Relaxed structures: NaAl2S3I

Biaxial strain was applied to NaAl2S3I in the (001) plane. Positive strain is tensile. Indices refer to the conventional cell of the ordered crystal (Cm). The atoms and the rest of the lattice relaxed, so that the only stress is the imposed one.

NaAl2S3I (Cm), relaxed in r2SCAN+rVV10:
{"group": "Cm", "cell": {"a": 12.375, "b": 3.74, "c": 7.906, "beta": 96.16}, "sites": [["Al", "2a", 0.0165, 0.5, 0.4928], ["Al", "2a", 0.2677, 0, 0.6983], ["I", "2a", 0.2222, 0, 0.0086], ["Na", "2a", 0.4618, 0.5, 0.0014], ["S", "2a", 0.2045, 0.5, 0.5506], ["S", "2a", 0.4473, 0, 0.7438], ["S", "2a", 0.474, 0.5, 0.3441]]}

NaAl2S3I (Cm), -0.75% biaxial strain in the (001) plane, relaxed in r2SCAN:
{"group": "Cm", "cell": {"a": 12.398, "b": 3.725, "c": 8.014, "beta": 95.85}, "sites": [["Al", "2a", 0.0164, 0.5, 0.4937], ["Al", "2a", 0.2677, 0, 0.6986], ["I", "2a", 0.2223, 0, 0.0051], ["Na", "2a", 0.461, 0.5, 0.0019], ["S", "2a", 0.204, 0.5, 0.5537], ["S", "2a", 0.4467, 0, 0.7418], ["S", "2a", 0.476, 0.5, 0.3449]]}

NaAl2S3I (Cm), -0.75% biaxial strain in the (001) plane, relaxed in PBEsol:
{"group": "Cm", "cell": {"a": 12.294, "b": 3.7, "c": 8.024, "beta": 96.28}, "sites": [["Al", "2a", 0.0156, 0.5, 0.4953], ["Al", "2a", 0.2684, 0, 0.6979], ["I", "2a", 0.2233, 0, 0.0032], ["Na", "2a", 0.4607, 0.5, 0.0042], ["S", "2a", 0.2052, 0.5, 0.5485], ["S", "2a", 0.4493, 0, 0.7453], ["S", "2a", 0.4715, 0.5, 0.3451]]}

NaAl2S3I (Cm), -0.75% biaxial strain in the (001) plane, relaxed in r2SCAN+rVV10:
{"group": "Cm", "cell": {"a": 12.28, "b": 3.712, "c": 7.944, "beta": 95.86}, "sites": [["Al", "2a", 0.0165, 0.5, 0.4926], ["Al", "2a", 0.268, 0, 0.699], ["I", "2a", 0.2217, 0, 0.0081], ["Na", "2a", 0.46, 0.5, 0.0022], ["S", "2a", 0.2055, 0.5, 0.5502], ["S", "2a", 0.4486, 0, 0.7441], ["S", "2a", 0.4736, 0.5, 0.3434]]}

NaAl2S3I (Cm), -1.5% biaxial strain in the (001) plane, relaxed in r2SCAN:
{"group": "Cm", "cell": {"a": 12.304, "b": 3.697, "c": 8.05, "beta": 95.59}, "sites": [["Al", "2a", 0.0163, 0.5, 0.4936], ["Al", "2a", 0.268, 0, 0.6992], ["I", "2a", 0.2218, 0, 0.0046], ["Na", "2a", 0.4596, 0.5, 0.0028], ["S", "2a", 0.2049, 0.5, 0.553], ["S", "2a", 0.448, 0, 0.7422], ["S", "2a", 0.4753, 0.5, 0.3443]]}

NaAl2S3I (Cm), -1.5% biaxial strain in the (001) plane, relaxed in PBEsol:
{"group": "Cm", "cell": {"a": 12.201, "b": 3.672, "c": 8.059, "beta": 95.97}, "sites": [["Al", "2a", 0.0157, 0.5, 0.4952], ["Al", "2a", 0.2687, 0, 0.6985], ["I", "2a", 0.2225, 0, 0.0027], ["Na", "2a", 0.4592, 0.5, 0.0051], ["S", "2a", 0.2062, 0.5, 0.5479], ["S", "2a", 0.4506, 0, 0.7457], ["S", "2a", 0.471, 0.5, 0.3445]]}

NaAl2S3I (Cm), -1.5% biaxial strain in the (001) plane, relaxed in r2SCAN+rVV10:
{"group": "Cm", "cell": {"a": 12.188, "b": 3.684, "c": 7.981, "beta": 95.62}, "sites": [["Al", "2a", 0.0164, 0.5, 0.4925], ["Al", "2a", 0.2683, 0, 0.6997], ["I", "2a", 0.2214, 0, 0.0076], ["Na", "2a", 0.4587, 0.5, 0.0031], ["S", "2a", 0.2064, 0.5, 0.5496], ["S", "2a", 0.4499, 0, 0.7444], ["S", "2a", 0.4729, 0.5, 0.3427]]}

NaAl2S3I (Cm), -2.25% biaxial strain in the (001) plane, relaxed in r2SCAN:
{"group": "Cm", "cell": {"a": 12.211, "b": 3.669, "c": 8.086, "beta": 95.38}, "sites": [["Al", "2a", 0.0161, 0.5, 0.4934], ["Al", "2a", 0.2683, 0, 0.6998], ["I", "2a", 0.2215, 0, 0.0042], ["Na", "2a", 0.4586, 0.5, 0.0037], ["S", "2a", 0.2058, 0.5, 0.5524], ["S", "2a", 0.4493, 0, 0.7425], ["S", "2a", 0.4745, 0.5, 0.3436]]}

NaAl2S3I (Cm), -2.25% biaxial strain in the (001) plane, relaxed in PBEsol:
{"group": "Cm", "cell": {"a": 12.108, "b": 3.644, "c": 8.094, "beta": 95.78}, "sites": [["Al", "2a", 0.0154, 0.5, 0.495], ["Al", "2a", 0.2689, 0, 0.6992], ["I", "2a", 0.2223, 0, 0.0023], ["Na", "2a", 0.4584, 0.5, 0.0059], ["S", "2a", 0.2071, 0.5, 0.5473], ["S", "2a", 0.4519, 0, 0.7461], ["S", "2a", 0.47, 0.5, 0.3438]]}

NaAl2S3I (Cm), -2.25% biaxial strain in the (001) plane, relaxed in r2SCAN+rVV10:
{"group": "Cm", "cell": {"a": 12.095, "b": 3.656, "c": 8.018, "beta": 95.38}, "sites": [["Al", "2a", 0.0162, 0.5, 0.4923], ["Al", "2a", 0.2685, 0, 0.7004], ["I", "2a", 0.221, 0, 0.0073], ["Na", "2a", 0.4576, 0.5, 0.0038], ["S", "2a", 0.2073, 0.5, 0.5492], ["S", "2a", 0.4511, 0, 0.7446], ["S", "2a", 0.4722, 0.5, 0.342]]}

NaAl2S3I (Cm), -2.25% biaxial strain in the (001) plane, other dimensions held, relaxed in r2SCAN:
{"group": "Cm", "cell": {"a": 12.21, "b": 3.669, "c": 7.974, "beta": 95.95}, "sites": [["Al", "2a", 0.0157, 0.5, 0.4927], ["Al", "2a", 0.2683, 0, 0.6998], ["I", "2a", 0.2226, 0, 0.0075], ["Na", "2a", 0.4608, 0.5, 0.0032], ["S", "2a", 0.2054, 0.5, 0.5497], ["S", "2a", 0.4496, 0, 0.7442], ["S", "2a", 0.4717, 0.5, 0.3424]]}

NaAl2S3I (Cm), -2.25% biaxial strain in the (001) plane, other dimensions held, relaxed in PBEsol:
{"group": "Cm", "cell": {"a": 12.108, "b": 3.644, "c": 7.986, "beta": 96.34}, "sites": [["Al", "2a", 0.0149, 0.5, 0.4943], ["Al", "2a", 0.2689, 0, 0.6992], ["I", "2a", 0.2236, 0, 0.0058], ["Na", "2a", 0.4609, 0.5, 0.0056], ["S", "2a", 0.2066, 0.5, 0.5446], ["S", "2a", 0.4522, 0, 0.7476], ["S", "2a", 0.4669, 0.5, 0.3427]]}

NaAl2S3I (Cm), -2.25% biaxial strain in the (001) plane, other dimensions held, relaxed in r2SCAN+rVV10:
{"group": "Cm", "cell": {"a": 12.095, "b": 3.656, "c": 7.905, "beta": 95.97}, "sites": [["Al", "2a", 0.0158, 0.5, 0.4916], ["Al", "2a", 0.2685, 0, 0.7004], ["I", "2a", 0.2222, 0, 0.0108], ["Na", "2a", 0.4601, 0.5, 0.0033], ["S", "2a", 0.2069, 0.5, 0.5464], ["S", "2a", 0.4514, 0, 0.7463], ["S", "2a", 0.4692, 0.5, 0.3409]]}
